Relaxed crystal structures

SrRh2B2 (Fddd), relaxed in PBE:
{"group": "Fddd", "origin": 2, "cell": {"a": 6.069, "b": 9.432, "c": 10.678}, "sites": [["Sr", "8a", 0.125, 0.125, 0.125], ["Rh", "16g", 0.125, 0.125, 0.4943], ["B", "16f", 0.125, 0.4529, 0.125]]}

SrIr2B2 (Fddd), relaxed in PBE:
{"group": "Fddd", "origin": 2, "cell": {"a": 6.104, "b": 9.448, "c": 10.747}, "sites": [["Sr", "8a", 0.125, 0.125, 0.125], ["Ir", "16g", 0.125, 0.125, 0.494], ["B", "16f", 0.125, 0.4507, 0.125]]}

BaIr2B2 (Fddd), relaxed in PBE:
{"group": "Fddd", "origin": 2, "cell": {"a": 6.259, "b": 9.578, "c": 10.852}, "sites": [["Ba", "8a", 0.125, 0.125, 0.125], ["Ir", "16g", 0.125, 0.125, 0.493], ["B", "16f", 0.125, 0.4553, 0.125]]}

LaOs2B2 (Fddd), relaxed in PBE:
{"group": "Fddd", "origin": 2, "cell": {"a": 6.613, "b": 9.206, "c": 10.189}, "sites": [["La", "8a", 0.125, 0.125, 0.125], ["Os", "16g", 0.125, 0.125, 0.4883], ["B", "16f", 0.125, 0.4434, 0.125]]}

PrIr2B2 (Fddd), relaxed in PBE:
{"group": "Fddd", "origin": 2, "cell": {"a": 6.131, "b": 9.437, "c": 10.583}, "sites": [["Pr", "8a", 0.125, 0.125, 0.125], ["Ir", "16g", 0.125, 0.125, 0.4944], ["B", "16f", 0.125, 0.4461, 0.125]]}

CaCo2B2 (Fddd), relaxed in PBE:
{"group": "Fddd", "origin": 2, "cell": {"a": 5.597, "b": 8.695, "c": 9.998}, "sites": [["Ca", "8a", 0.125, 0.125, 0.125], ["Co", "16g", 0.125, 0.125, 0.498], ["B", "16f", 0.125, 0.4493, 0.125]]}

CaBe2N2 (Fddd), relaxed in PBE:
{"group": "Fddd", "origin": 2, "cell": {"a": 5.647, "b": 7.8, "c": 8.223}, "sites": [["Ca", "8a", 0.125, 0.125, 0.125], ["Be", "16g", 0.125, 0.125, 0.4945], ["N", "16f", 0.125, 0.4389, 0.125]]}

CeBe2C2 (Fddd), relaxed in PBE:
{"group": "Fddd", "origin": 2, "cell": {"a": 5.528, "b": 8.397, "c": 8.791}, "sites": [["Ce", "8a", 0.125, 0.125, 0.125], ["Be", "16g", 0.125, 0.125, 0.5026], ["C", "16f", 0.125, 0.4427, 0.125]]}

ThBe2C2 (Fddd), relaxed in PBE:
{"group": "Fddd", "origin": 2, "cell": {"a": 5.583, "b": 8.516, "c": 8.951}, "sites": [["Th", "8a", 0.125, 0.125, 0.125], ["Be", "16g", 0.125, 0.125, 0.5026], ["C", "16f", 0.125, 0.4425, 0.125]]}

MgBe2N2 (Fddd), relaxed in PBE:
{"group": "Fddd", "origin": 2, "cell": {"a": 5.902, "b": 7.092, "c": 7.617}, "sites": [["Mg", "8a", 0.125, 0.125, 0.125], ["Be", "16g", 0.125, 0.125, 0.4889], ["N", "16f", 0.125, 0.4191, 0.125]]}

Be2MnN2 (C2/c), relaxed in PBE:
{"group": "C2/c", "cell": {"a": 6.022, "b": 7.945, "c": 4.53, "beta": 130.68}, "sites": [["Be", "4e", 0, 0.0201, 0.25], ["Be", "4e", 0, 0.7439, 0.25], ["Mn", "4e", 0, 0.4199, 0.25], ["N", "8f", 0.2112, 0.1201, 0.1587]]}

YbBe2N2 (Fddd), relaxed in PBE:
{"group": "Fddd", "origin": 2, "cell": {"a": 5.711, "b": 7.866, "c": 8.174}, "sites": [["Yb", "8a", 0.125, 0.125, 0.125], ["Be", "16g", 0.125, 0.125, 0.4938], ["N", "16f", 0.125, 0.4389, 0.125]]}
